Relaxed point defects in Bi3TaO7 (C2221)

Each is one defect in a periodic cell, named by the atoms that it adds and removes. Nearby atoms may have rearranged, and its site needn't be the most stable one. Unless it was free, the lattice is the bulk crystal's, which may come from another functional.

O in place of one Ta atom (Bi18O43Ta5, charge +3), loosely relaxed in r2SCAN:
66
Lattice="3.9372 -5.4656 -7.6083 3.9372 5.4656 -7.6083 7.8743 0 7.6083" pbc="T T T"
Bi 7.546 -0.051 -11.433
Ta 11.664 0.029 -11.433
O 7.944 -1.491 -9.791
Bi 5.809 -2.68 -9.463
O 11.717 -0.623 -9.514
Bi 6.051 2.845 -9.464
O 7.736 1.582 -9.35
O 5.282 1.378 -7.961
O 10.081 1.177 -7.832
O 6.175 -3.952 -7.742
Ta 3.967 0 -7.584
Bi 8.186 0.008 -7.557
Ta 11.761 0.015 -7.614
O 6.144 3.906 -7.489
O 5.273 -1.408 -7.25
O 10.14 -1.369 -7.304
O 12.995 -1.445 -7.223
Bi 6.071 -2.876 -5.808
O 7.814 -1.671 -5.773
O 7.864 1.397 -5.788
Bi 5.761 2.553 -5.842
O 4.315 -3.974 -5.704
Bi 9.724 -2.826 -5.673
O 3.952 0.483 -5.676
O 11.746 0.629 -5.71
O 3.909 3.975 -5.637
O 7.579 -4.412 -5.466
Bi 9.92 2.575 -5.524
O 2.443 -1.374 -4.286
O 10.429 -1.35 -4.167
O 13.354 -1.142 -4.15
O 9.352 4.298 -4.202
O 5.579 -1.524 -4.142
O 6.551 3.949 -4.145
Ta 3.838 -0.111 -3.764
Ta 11.767 0.031 -3.802
Bi 7.501 -0.007 -3.682
O 9.389 -4.135 -3.552
O 10.476 1.548 -3.565
O 13.349 1.412 -3.448
O 6.286 -4.252 -3.258
O 5.529 0.976 -3.287
O 2.719 1.322 -3.307
O 3.748 -1.195 -2.122
O 7.98 1.6 -2.073
Bi 6.054 2.942 -2.105
O 11.825 -4.004 -2.022
Bi 5.707 -2.671 -1.903
Bi 9.947 -2.657 -1.93
O 11.739 -0.493 -1.921
O 12.155 3.923 -1.948
O 7.913 -1.343 -1.833
Bi 9.764 2.803 -1.817
O 9.014 -4.042 -0.448
O 10.304 1.361 -0.255
O 5.522 1.379 -0.071
Bi 8.211 -0.117 0.009
Bi 0.593 -0.009 -0.004
O 4.879 0.2 -0.039
O 10.223 -1.278 0.237
O 5.733 -0.808 0.272
O 7.899 -1.636 1.742
Bi 9.734 -2.804 1.852
Bi 9.896 2.726 1.921
O 7.739 1.589 2.168
Bi 7.464 0.069 3.795

O in place of one Ta atom (Bi18O43Ta5, charge -1), loosely relaxed in r2SCAN:
66
Lattice="3.9372 -5.4656 -7.6083 3.9372 5.4656 -7.6083 7.8743 0 7.6083" pbc="T T T"
Bi 7.453 0.031 -11.48
O 11.748 -0.627 -9.466
O 7.902 1.67 -9.504
Bi 6.021 2.987 -9.495
Bi 5.792 -2.659 -9.403
O 7.998 -1.571 -9.376
O 5.28 1.408 -7.955
O 10.168 1.329 -7.908
O 5.983 -4.053 -7.773
Ta 4.022 -0.003 -7.56
Bi 8.233 -0.022 -7.601
Ta 11.809 0.039 -7.633
O 5.968 4.053 -7.475
O 5.313 -1.372 -7.278
O 10.171 -1.247 -7.313
O 13.061 -1.379 -7.182
O 7.872 -1.497 -5.773
Bi 5.748 2.638 -5.831
Bi 6.051 -2.972 -5.747
Bi 9.704 -2.8 -5.743
O 4.006 0.55 -5.677
O 11.677 0.632 -5.717
O 7.837 1.469 -5.685
O 3.945 -4.071 -5.564
O 3.896 4.018 -5.608
O 7.751 -4.601 -5.517
Bi 9.98 2.552 -5.511
O 2.554 -1.333 -4.28
O 10.486 -1.421 -4.172
O 13.307 -1.27 -4.145
O 6.547 3.998 -4.091
O 9.393 4.245 -4.109
O 5.591 -1.332 -3.993
Ta 7.777 -5.383 -3.841
Bi 7.448 -0.045 -3.848
Ta 11.791 0.011 -3.807
Ta 3.896 -0.053 -3.724
O 13.387 1.23 -3.611
O 10.519 1.536 -3.504
O 9.381 -4.184 -3.419
O 5.535 1.204 -3.448
O 6.382 -4.113 -3.314
O 2.692 1.36 -3.294
O 7.655 -1.67 -2.068
O 3.936 -1.029 -2.079
Bi 6.06 2.922 -2.092
O 11.737 -3.825 -2.013
O 11.772 4.166 -2.047
Bi 5.716 -2.58 -1.929
Bi 9.895 -2.598 -1.943
O 11.746 -0.477 -1.919
O 7.978 1.463 -1.883
Bi 9.737 2.822 -1.804
O 9.11 -4.024 -0.399
O 5.841 0.871 -0.279
O 10.265 1.346 -0.22
Bi 0.357 0.016 0.02
Bi 8.169 0.108 0.012
O 5.64 -1.38 0.089
O 4.945 -0.18 0.063
O 10.329 -1.302 0.276
O 7.908 1.517 1.688
Bi 9.722 -2.751 1.857
Bi 9.92 2.654 1.939
O 7.847 -1.546 2.01
Bi 7.434 0.011 3.846

O in place of one Ta atom (Bi18O43Ta5, charge -3), loosely relaxed in r2SCAN:
66
Lattice="3.9372 -5.4656 -7.6083 3.9372 5.4656 -7.6083 7.8743 0 7.6083" pbc="T T T"
Bi 7.402 0.054 -11.454
O 7.832 1.452 -9.602
O 11.835 -0.475 -9.527
Bi 5.822 -2.697 -9.389
Bi 6.003 2.82 -9.447
O 7.965 -1.834 -9.14
O 5.396 1.32 -7.879
O 10.234 1.353 -7.881
O 5.957 -4.087 -7.758
Ta 11.793 0.063 -7.671
Bi 8.149 -0.093 -7.57
Ta 3.98 -0.007 -7.589
O 5.929 4.002 -7.436
O 10.154 -1.131 -7.341
O 5.295 -1.37 -7.24
O 12.95 -1.44 -7.189
O 7.819 -1.588 -5.893
Bi 6.057 -2.975 -5.77
Bi 9.706 -2.876 -5.816
Bi 5.757 2.635 -5.795
O 11.694 0.663 -5.715
O 7.839 1.446 -5.731
O 3.824 3.938 -5.671
O 8.013 -4.506 -5.611
O 3.93 0.572 -5.632
Bi 9.951 2.572 -5.582
O 3.878 -4.11 -5.507
O 6.727 4.075 -4.401
O 13.182 -1.297 -4.178
O 2.622 -1.394 -4.086
O 5.502 -1.286 -4.086
O 9.49 4.244 -4.121
O 10.305 -1.225 -4.04
Bi 7.5 -0.071 -3.801
Ta 3.945 -0.025 -3.797
Ta 11.736 0.008 -3.843
O 13.402 1.215 -3.569
O 6.444 -4.213 -3.479
O 10.608 1.651 -3.539
O 9.513 -4.182 -3.43
O 5.535 1.155 -3.294
O 2.733 1.359 -3.263
O 7.848 -1.591 -2.089
O 8.03 1.355 -2.089
O 11.813 -3.955 -2.047
Bi 5.797 -2.761 -1.981
Bi 9.922 -2.571 -1.936
O 11.759 -0.419 -1.892
Bi 6.081 2.865 -1.934
O 11.753 4.03 -1.894
O 3.974 -0.937 -1.815
Bi 9.761 2.814 -1.837
O 4.415 -0.383 -0.495
O 9.163 -3.984 -0.307
O 10.42 1.474 -0.219
O 6.091 1.626 -0.195
O 5.571 -1.106 -0.013
Bi 0.322 -0.068 0.017
Bi 7.67 0.101 -0.04
O 10.384 -1.304 0.331
Bi 9.701 -2.737 1.838
O 7.799 -1.584 1.772
O 7.851 1.346 1.916
Bi 9.874 2.615 1.889
Ta 3.945 0.054 3.648
Bi 7.506 0.042 3.886

O in place of one Ta atom (Bi18O43Ta5, charge -5), loosely relaxed in r2SCAN:
66
Lattice="3.9372 -5.4656 -7.6083 3.9372 5.4656 -7.6083 7.8743 0 7.6083" pbc="T T T"
Bi 7.447 0.057 -11.46
O 11.784 -0.516 -9.52
O 7.754 1.492 -9.488
Bi 6.015 2.922 -9.483
Bi 5.779 -2.645 -9.395
O 7.923 -1.811 -9.22
O 10.122 1.293 -7.9
O 5.329 1.375 -7.929
O 5.958 -4.056 -7.767
Ta 11.748 0.057 -7.653
Ta 3.966 0.021 -7.552
Bi 8.158 -0.01 -7.606
O 5.914 4.042 -7.478
O 5.322 -1.343 -7.258
O 10.146 -1.194 -7.347
O 12.989 -1.401 -7.206
Bi 6.041 -2.935 -5.765
Bi 9.676 -2.883 -5.821
O 7.827 -1.523 -5.805
O 7.799 1.485 -5.839
Bi 5.755 2.646 -5.846
O 3.929 0.584 -5.674
O 11.728 0.592 -5.719
O 7.902 -4.445 -5.551
Bi 9.907 2.708 -5.619
O 3.854 3.996 -5.624
O 3.89 -4.056 -5.51
O 6.77 4.025 -4.414
O 2.541 -1.349 -4.282
O 5.511 -1.235 -4.15
O 10.409 -1.3 -4.096
O 13.284 -1.294 -4.127
O 9.484 4.227 -3.991
Ta 7.813 -5.396 -3.916
Bi 7.437 -0.052 -3.879
Ta 11.761 0.03 -3.813
Ta 3.869 -0.057 -3.686
O 13.436 1.229 -3.633
O 6.315 -4.301 -3.431
O 9.447 -4.171 -3.439
O 10.664 1.579 -3.403
O 5.471 1.204 -3.35
O 2.625 1.387 -3.343
O 7.811 -1.562 -2.229
O 8.007 1.419 -2.082
Bi 5.694 -2.639 -1.98
Bi 9.892 -2.536 -1.961
O 3.842 -0.955 -2.034
O 11.742 -3.918 -1.943
O 11.808 -0.485 -1.895
Bi 6.046 2.833 -1.921
O 11.743 4.122 -1.91
Bi 9.757 2.855 -1.843
O 9.019 -3.944 -0.393
O 6.181 -1.305 -0.19
O 10.372 1.434 -0.242
O 6.029 1.52 -0.219
Bi 7.809 0.209 -0.058
Bi 0.324 0.013 -0.006
O 10.359 -1.323 0.264
O 5.115 -1.155 0.815
Bi 9.668 -2.727 1.827
O 7.857 1.461 1.92
Bi 9.902 2.64 1.935
O 7.841 -1.494 2.012
Bi 7.479 0.045 3.875

O in place of one Ta atom (Bi18O43Ta5, charge +2, atomic moments summing to 0.9 μB), loosely relaxed in r2SCAN:
66
Lattice="3.9372 -5.4656 -7.6083 3.9372 5.4656 -7.6083 7.8743 0 7.6083" pbc="T T T"
Bi 7.572 -0.016 -11.401
Ta 11.669 0.045 -11.41
O 7.955 -1.449 -9.755
Bi 5.807 -2.662 -9.467
O 11.755 -0.669 -9.483
Bi 6.028 2.818 -9.408
O 7.719 1.582 -9.34
O 5.274 1.395 -7.937
O 10.104 1.216 -7.822
O 6.174 -3.941 -7.73
Ta 3.928 0.017 -7.576
Bi 8.193 0.004 -7.572
Ta 11.756 0.011 -7.611
O 6.166 3.914 -7.47
O 5.223 -1.41 -7.262
O 10.142 -1.312 -7.309
O 12.976 -1.454 -7.187
Bi 6.051 -2.842 -5.841
O 7.766 -1.643 -5.841
O 7.846 1.419 -5.797
Bi 5.778 2.549 -5.807
O 4.317 -3.954 -5.691
Bi 9.719 -2.823 -5.698
O 3.984 0.547 -5.685
O 11.771 0.645 -5.702
O 3.944 4.052 -5.654
Bi 9.906 2.563 -5.516
O 7.53 -4.379 -5.417
O 2.404 -1.249 -4.409
O 10.475 -1.327 -4.158
O 9.341 4.277 -4.208
O 5.548 -1.532 -4.149
O 13.377 -1.127 -4.116
O 6.57 3.939 -4.135
Ta 3.815 -0.114 -3.785
Ta 11.776 0.037 -3.801
Bi 7.487 -0.042 -3.682
O 9.374 -4.203 -3.455
O 13.387 1.469 -3.463
O 10.504 1.568 -3.548
O 5.538 0.972 -3.31
O 2.746 1.353 -3.297
O 6.26 -4.338 -3.159
O 3.675 -1.213 -2.166
O 11.838 -3.953 -2.09
O 7.99 1.593 -2.087
Bi 6.059 2.928 -2.117
Bi 5.714 -2.674 -1.895
Bi 9.92 -2.667 -1.936
O 7.85 -1.402 -1.882
O 11.764 -0.446 -1.909
O 12.159 3.912 -1.929
Bi 9.743 2.817 -1.818
O 9.036 -4.042 -0.431
O 5.616 1.256 -0.194
O 10.278 1.382 -0.22
O 4.873 0.109 -0.069
Bi 0.608 -0.036 0.049
Bi 8.176 -0.097 0.059
O 10.213 -1.252 0.238
O 5.698 -0.939 0.228
O 7.881 -1.656 1.717
Bi 9.718 -2.799 1.844
Bi 9.919 2.728 1.935
O 7.871 1.426 2.083
Bi 7.483 0.068 3.799

O in place of one Ta atom (Bi18O43Ta5, charge -2, atomic moments summing to 0.9 μB), loosely relaxed in r2SCAN:
66
Lattice="3.9372 -5.4656 -7.6083 3.9372 5.4656 -7.6083 7.8743 0 7.6083" pbc="T T T"
Bi 7.467 0.014 -11.465
O 7.973 -1.562 -9.542
O 11.768 -0.66 -9.468
Bi 6.043 2.954 -9.488
Bi 5.788 -2.693 -9.425
O 7.818 1.559 -9.428
O 10.139 1.223 -7.869
O 5.231 1.407 -7.944
O 6.017 -4.054 -7.765
Ta 11.787 -0.004 -7.63
Bi 8.2 0.058 -7.62
Ta 4.002 -0.019 -7.537
O 5.979 4.033 -7.466
O 5.292 -1.382 -7.252
O 10.186 -1.307 -7.32
O 13.096 -1.384 -7.193
O 7.831 1.569 -5.945
Bi 5.757 2.6 -5.85
Bi 6.058 -2.973 -5.735
Bi 9.728 -2.777 -5.723
O 3.952 0.57 -5.688
O 11.691 0.591 -5.707
O 4.016 -4.072 -5.574
O 7.906 -1.488 -5.646
O 3.901 4.011 -5.616
O 7.772 -4.65 -5.54
Bi 9.995 2.545 -5.482
O 2.588 -1.389 -4.288
O 10.52 -1.445 -4.155
O 5.559 -1.267 -4.052
O 13.322 -1.286 -4.125
O 6.592 3.958 -4.118
O 9.434 4.216 -4.078
Ta 7.804 -5.407 -3.862
Bi 7.432 -0.085 -3.825
Ta 11.807 0.003 -3.793
Ta 3.885 -0.064 -3.693
O 13.381 1.223 -3.627
O 10.5 1.508 -3.502
O 9.399 -4.205 -3.425
O 5.466 1.226 -3.404
O 2.616 1.356 -3.354
O 6.419 -4.17 -3.323
O 7.844 -1.466 -2.168
Bi 6.031 2.966 -2.119
O 11.78 -3.887 -2.019
Bi 9.911 -2.594 -1.953
O 3.843 -0.953 -2.041
O 11.768 4.164 -2.026
Bi 5.731 -2.636 -1.901
O 11.75 -0.492 -1.911
O 7.955 1.506 -1.817
Bi 9.71 2.845 -1.784
O 9.007 -3.997 -0.42
O 5.717 1.022 -0.246
O 10.241 1.322 -0.234
Bi 0.389 0.01 0.034
O 4.912 -0.047 0.031
Bi 8.199 0.129 -0.036
O 10.289 -1.296 0.267
O 5.677 -1.151 0.253
O 7.908 1.528 1.67
Bi 9.734 -2.78 1.845
Bi 9.934 2.636 1.95
O 7.881 -1.631 2.039
Bi 7.472 0.006 3.878

O in place of one Ta atom (Bi18O43Ta5, charge -4, atomic moments summing to 0.9 μB), loosely relaxed in r2SCAN:
66
Lattice="3.9372 -5.4656 -7.6083 3.9372 5.4656 -7.6083 7.8743 0 7.6083" pbc="T T T"
Bi 7.439 0.054 -11.482
O 11.778 -0.513 -9.519
O 7.818 1.556 -9.536
Bi 6.015 2.946 -9.491
Bi 5.785 -2.639 -9.39
O 7.94 -1.802 -9.198
O 10.138 1.312 -7.912
O 5.316 1.384 -7.932
O 5.957 -4.06 -7.777
Bi 8.169 -0.03 -7.593
Ta 11.761 0.059 -7.648
Ta 3.977 0.013 -7.55
O 5.911 4.049 -7.48
O 5.322 -1.348 -7.264
O 10.14 -1.171 -7.333
O 12.983 -1.408 -7.205
Bi 6.048 -2.948 -5.772
Bi 9.681 -2.869 -5.818
O 7.828 -1.52 -5.836
O 7.798 1.468 -5.793
Bi 5.753 2.66 -5.844
O 3.951 0.565 -5.666
O 11.721 0.608 -5.719
Bi 9.919 2.653 -5.58
O 3.851 4.007 -5.632
O 7.918 -4.445 -5.543
O 3.895 -4.061 -5.523
O 6.728 4.07 -4.398
O 2.506 -1.324 -4.266
O 5.515 -1.29 -4.105
O 10.402 -1.29 -4.092
O 13.279 -1.289 -4.142
O 9.465 4.23 -4.022
Ta 7.825 -5.389 -3.903
Bi 7.432 -0.06 -3.873
Ta 11.763 0.027 -3.807
Ta 3.865 -0.057 -3.684
O 13.439 1.226 -3.623
O 6.346 -4.222 -3.417
O 9.462 -4.183 -3.424
O 5.491 1.184 -3.354
O 10.657 1.592 -3.423
O 2.651 1.391 -3.326
O 7.77 -1.619 -2.209
O 8.024 1.4 -2.071
O 11.744 -3.895 -1.963
Bi 5.721 -2.648 -1.99
O 3.86 -0.974 -2.035
Bi 9.902 -2.55 -1.949
O 11.805 -0.477 -1.895
Bi 6.046 2.832 -1.927
O 11.738 4.128 -1.935
Bi 9.759 2.846 -1.837
O 9.053 -3.961 -0.381
O 6.069 -1.285 -0.193
O 10.319 1.401 -0.234
O 6.046 1.534 -0.211
Bi 7.832 0.237 -0.061
Bi 0.32 0.019 -0.007
O 10.364 -1.329 0.268
O 5.04 -1.209 0.782
Bi 9.666 -2.718 1.833
O 7.881 1.448 1.872
Bi 9.905 2.64 1.934
O 7.81 -1.507 1.983
Bi 7.48 0.036 3.868

O in place of one Bi atom (Bi17O43Ta6, charge +1, atomic moments summing to 1.7 μB), loosely relaxed in r2SCAN:
66
Lattice="3.9372 -5.4656 -7.6083 3.9372 5.4656 -7.6083 7.8743 0 7.6083" pbc="T T T"
Ta 11.706 -0.036 -11.389
Bi 7.43 0.241 -11.29
O 7.854 1.563 -9.623
O 11.759 -0.667 -9.509
Bi 5.952 2.951 -9.507
Bi 5.901 -2.741 -9.437
O 7.806 -1.432 -9.359
O 5.134 1.461 -7.966
O 10.17 1.204 -7.928
Bi 8.199 -0.092 -7.64
Ta 3.943 -0.021 -7.61
Ta 11.8 -0.022 -7.596
O 10.089 -1.287 -7.362
O 6.747 3.924 -7.303
O 5.187 -1.465 -7.248
O 3.896 4.7 -6.557
Bi 9.685 -2.801 -5.769
O 7.867 -1.544 -5.772
Bi 5.913 2.64 -5.778
Bi 5.924 -2.877 -5.699
O 3.947 0.479 -5.701
O 11.724 0.532 -5.695
Bi 9.934 2.695 -5.655
O 7.768 1.62 -5.559
O 3.842 -3.648 -5.227
O 6.487 4.084 -4.209
O 10.39 -1.423 -4.12
O 2.59 -1.33 -4.087
O 5.595 -1.298 -4.121
O 13.298 -1.31 -4.106
O 9.41 4.15 -4.055
Bi 7.56 -0.038 -3.851
Ta 3.984 -0.014 -3.804
Ta 11.703 -0.049 -3.796
O 9.473 -4.273 -3.498
O 5.666 1.191 -3.546
O 6.635 -4.021 -3.437
O 13.366 1.249 -3.446
O 10.464 1.388 -3.419
O 2.937 1.56 -3.428
O 11.938 -4.012 -2.416
O 11.819 3.931 -2.411
Bi 10.002 -2.719 -1.912
O 7.994 -1.463 -1.857
O 4.05 -0.623 -1.907
O 11.75 -0.608 -1.893
O 7.917 1.495 -1.918
Bi 6.017 2.723 -1.924
Bi 5.84 -2.634 -1.822
Bi 9.772 2.77 -1.833
O 9.118 -4.126 -0.384
O 10.154 1.2 -0.256
O 2.73 1.348 -0.335
O 5.547 1.293 -0.313
Bi 8.144 -0.024 -0.118
Ta 4.061 -0.028 0.014
O 11.773 5.317 -0.007
O 5.601 -1.346 0.313
O 10.189 -1.312 0.304
O 8.884 3.866 0.465
O 4.025 0.505 1.915
Bi 9.752 -2.721 1.962
Bi 9.805 2.593 2.027
O 7.834 -1.343 2.193
O 8.013 1.436 2.204
Bi 7.394 -0.02 3.819

O in place of one Bi atom (Bi17O43Ta6, charge +3), loosely relaxed in r2SCAN:
66
Lattice="3.9372 -5.4656 -7.6083 3.9372 5.4656 -7.6083 7.8743 0 7.6083" pbc="T T T"
Bi 7.34 0.032 -11.336
O 7.752 -1.282 -9.707
O 7.876 1.444 -9.74
Bi 5.729 -2.704 -9.597
Bi 5.939 2.881 -9.622
O 11.776 -0.632 -9.512
O 5.152 1.447 -8.063
O 10.141 1.243 -7.891
Ta 3.981 0.001 -7.614
Bi 8.193 0.032 -7.639
Ta 11.805 -0.022 -7.592
O 10.09 -1.233 -7.362
O 6.311 4.354 -7.396
O 5.139 -1.458 -7.186
Bi 9.694 -2.74 -5.782
O 7.839 -1.571 -5.73
O 11.729 0.532 -5.67
O 3.985 0.639 -5.717
O 7.85 1.467 -5.716
Bi 5.927 -2.859 -5.631
Bi 5.758 2.624 -5.633
Bi 9.931 2.582 -5.612
O 3.869 -3.957 -5.143
O 3.963 3.957 -5.115
O 2.699 -1.395 -4.179
O 6.708 3.956 -4.18
O 10.36 -1.397 -4.119
O 5.592 -1.257 -4.1
O 9.51 4.196 -4.087
O 13.325 -1.326 -3.983
Ta 3.955 0.001 -3.826
Bi 7.568 -0.025 -3.849
Ta 11.635 -0.014 -3.766
Ta 7.854 5.452 -3.823
O 5.632 1.319 -3.659
O 9.496 -4.271 -3.517
O 6.682 -4.016 -3.464
O 13.341 1.234 -3.5
O 2.781 1.479 -3.451
O 10.432 1.403 -3.397
O 11.879 -3.953 -2.478
O 11.898 3.951 -2.504
Bi 6.093 2.875 -2.043
Bi 5.873 -2.671 -1.893
Bi 9.928 -2.724 -1.931
O 7.926 -1.505 -1.895
O 11.773 -0.645 -1.891
O 4.083 -0.529 -1.919
O 7.9 1.629 -1.947
Bi 9.757 2.841 -1.773
O 9.06 -4.055 -0.351
O 5.297 1.487 -0.372
O 2.397 1.125 -0.256
O 10.174 1.225 -0.27
Ta 4.22 0.001 -0.016
Bi 8.305 -0.043 0.017
O 1.48 0.034 0.129
O 10.186 -1.263 0.319
O 5.328 -1.465 0.363
O 8.966 3.935 0.448
Bi 9.776 -2.818 1.894
O 4.02 0.539 1.882
Bi 9.977 2.663 2.02
O 7.9 -1.445 2.065
O 7.988 1.28 2.124
Bi 7.442 -0.032 3.734

O in place of one Bi atom (Bi17O43Ta6, charge -1), loosely relaxed in r2SCAN:
66
Lattice="3.9372 -5.4656 -7.6083 3.9372 5.4656 -7.6083 7.8743 0 7.6083" pbc="T T T"
O 7.986 0.229 -14.268
Bi 7.365 -0.024 -11.243
O 7.822 1.454 -9.617
Bi 5.782 -2.772 -9.453
O 7.873 -1.441 -9.462
O 11.74 -0.599 -9.507
Bi 5.941 2.853 -9.521
O 5.306 1.378 -7.956
O 10.108 1.219 -7.911
Ta 3.958 -0.013 -7.62
Bi 8.158 -0.034 -7.641
Ta 11.774 0.02 -7.621
O 5.306 -1.427 -7.304
O 10.142 -1.274 -7.326
O 6.816 3.935 -7.289
O 12.969 -1.428 -7.233
O 3.97 4.421 -5.976
Bi 6.089 -2.832 -5.779
O 7.853 -1.542 -5.773
Bi 5.846 2.695 -5.803
Bi 9.788 -2.805 -5.74
O 3.95 0.476 -5.711
O 11.733 0.59 -5.71
O 7.691 1.534 -5.683
O 3.941 -4.161 -5.64
Bi 9.95 2.697 -5.645
O 2.707 -1.522 -4.163
O 10.424 -1.396 -4.163
O 6.617 4.003 -4.161
O 5.56 -1.319 -4.12
O 13.292 -1.307 -4.114
O 9.47 4.2 -4.084
Ta 3.912 -0.054 -3.831
Bi 7.48 0.007 -3.83
Ta 11.724 -0.005 -3.81
Ta 7.86 5.456 -3.804
O 6.641 -4.021 -3.472
O 5.538 1.221 -3.521
O 13.339 1.241 -3.451
O 10.456 1.415 -3.462
O 9.462 -4.255 -3.438
O 2.633 1.318 -3.436
O 11.785 3.841 -2.228
O 11.758 -3.92 -1.969
O 7.873 1.471 -1.966
Bi 6.049 2.797 -1.978
Bi 5.78 -2.689 -1.926
Bi 9.938 -2.629 -1.899
O 7.719 -1.391 -1.895
O 4.028 -0.599 -1.906
O 11.754 -0.575 -1.917
Bi 9.797 2.79 -1.839
O 8.969 -3.951 -0.382
O 5.649 1.241 -0.329
O 10.372 1.368 -0.259
O 2.836 1.455 -0.33
Bi 7.654 0.004 -0.088
Ta 4.04 -0.027 -0.011
O 10.342 -1.369 0.252
O 5.662 -1.243 0.319
Bi 9.685 -2.769 1.785
O 7.961 1.702 1.819
Bi 9.874 2.661 1.826
O 7.882 -1.581 1.917
O 3.996 0.538 1.899
Bi 7.542 0.021 3.983

O in place of one Bi atom (Bi17O43Ta6, charge -3), loosely relaxed in r2SCAN:
66
Lattice="3.9372 -5.4656 -7.6083 3.9372 5.4656 -7.6083 7.8743 0 7.6083" pbc="T T T"
Bi 7.41 0.047 -11.448
O 7.856 1.387 -9.598
Bi 5.803 -2.701 -9.452
O 11.726 -0.529 -9.514
Bi 5.886 2.837 -9.544
O 7.959 -1.484 -9.398
O 5.293 1.37 -8.004
O 6.665 -3.932 -7.924
O 10.122 1.289 -7.935
Bi 8.158 0.012 -7.72
Ta 11.783 0.042 -7.607
O 6.175 4.39 -7.41
O 5.15 -1.433 -7.277
O 10.139 -1.218 -7.33
O 7.451 3.592 -7.265
O 12.935 -1.404 -7.19
Bi 5.919 -2.877 -5.758
Bi 9.68 -2.779 -5.768
O 7.777 -1.524 -5.731
O 3.944 0.639 -5.732
O 11.666 0.687 -5.73
Bi 5.72 2.647 -5.652
Bi 9.901 2.712 -5.648
O 7.859 1.383 -5.486
O 3.867 3.771 -5.402
O 3.897 -3.82 -5.282
O 2.562 -1.321 -4.189
O 10.329 -1.326 -4.162
O 5.454 -1.241 -4.162
O 13.172 -1.231 -4.2
O 6.555 4.097 -4.187
O 9.414 4.244 -4.097
Bi 7.524 -0.04 -3.893
Ta 7.823 -5.434 -3.799
Ta 3.883 0.012 -3.841
Ta 11.669 0.032 -3.833
O 5.507 1.364 -3.619
O 9.428 -4.193 -3.461
O 6.611 -3.972 -3.473
O 13.27 1.31 -3.515
O 2.64 1.459 -3.471
O 10.369 1.478 -3.534
O 11.762 3.712 -2.208
O 11.828 -3.896 -2.059
Bi 5.762 -2.645 -1.904
Bi 9.927 -2.639 -1.902
O 11.695 -0.472 -1.936
O 4.007 -0.439 -1.936
O 7.857 1.403 -1.937
Bi 6.043 2.823 -1.946
Bi 9.734 2.791 -1.859
O 7.81 -1.656 -1.783
O 9.085 -4.022 -0.373
O 5.462 1.423 -0.323
O 10.341 1.41 -0.283
Bi 7.821 -0.105 0.043
Ta 11.786 0.04 -0.023
Ta 4.049 0.064 -0.023
O 10.241 -1.245 0.303
O 5.786 -1.05 0.265
Bi 9.764 -2.779 1.843
O 3.967 0.576 1.886
O 7.724 1.417 1.925
Bi 9.868 2.645 1.935
O 7.867 -1.567 1.955
Bi 7.516 0.027 3.912

O in place of one Bi atom (Bi17O43Ta6, charge -5), loosely relaxed in r2SCAN:
66
Lattice="3.9372 -5.4656 -7.6083 3.9372 5.4656 -7.6083 7.8743 0 7.6083" pbc="T T T"
Bi 7.462 -0.124 -11.401
Bi 5.81 -2.762 -9.455
O 11.805 -0.574 -9.511
Bi 5.921 2.773 -9.517
O 7.952 -1.773 -9.417
O 7.781 1.34 -9.356
O 10.363 1.324 -7.892
O 5.117 1.546 -7.94
Bi 7.975 -0.161 -7.569
Ta 3.966 -0.11 -7.585
Ta 11.877 -0.031 -7.608
O 5.899 -0.842 -7.451
O 10.354 -1.386 -7.31
O 6.599 3.986 -7.308
O 3.999 -2.09 -6.935
Bi 9.755 -2.861 -5.774
Bi 5.774 -2.842 -5.821
O 7.776 1.346 -5.777
Bi 5.759 2.625 -5.824
O 11.756 0.515 -5.693
O 3.951 0.554 -5.704
Bi 9.934 2.58 -5.737
O 7.906 -1.62 -5.634
O 3.912 3.869 -5.513
O 3.959 -3.95 -5.087
O 2.586 -1.347 -4.218
O 5.495 -1.293 -4.183
O 6.609 3.969 -4.174
O 9.433 4.168 -4.15
O 10.498 -1.51 -4.128
O 13.302 -1.342 -4.114
Bi 7.504 -0.135 -3.824
Ta 3.911 -0.018 -3.798
Ta 11.762 -0.049 -3.803
Ta 7.817 5.402 -3.822
O 9.422 -4.253 -3.499
O 6.528 -4.15 -3.474
O 5.547 1.195 -3.477
O 13.328 1.167 -3.424
O 10.437 1.31 -3.443
O 2.709 1.424 -3.422
O 11.775 3.732 -2.295
O 11.829 -3.971 -2.233
O 7.783 -1.695 -2.092
Bi 9.983 -2.744 -1.983
Bi 5.763 -2.798 -1.889
O 3.966 -0.604 -1.924
O 11.756 -0.616 -1.87
O 7.943 1.316 -1.895
Bi 6.051 2.731 -1.895
Bi 9.779 2.716 -1.85
O 9.233 -4.108 -0.358
O 2.578 1.312 -0.328
O 5.405 1.29 -0.332
O 10.43 1.428 -0.258
Ta 3.944 -0.054 -0.006
Bi 7.858 -0.141 0.045
O 9.903 -0.945 0.238
O 5.447 -1.395 0.291
O 9.2 4.031 0.381
Bi 9.994 -2.737 1.701
O 7.883 1.359 1.723
O 7.829 -1.667 1.842
Bi 9.975 2.59 1.849
O 3.962 0.506 1.886
Bi 7.522 -0.13 3.828
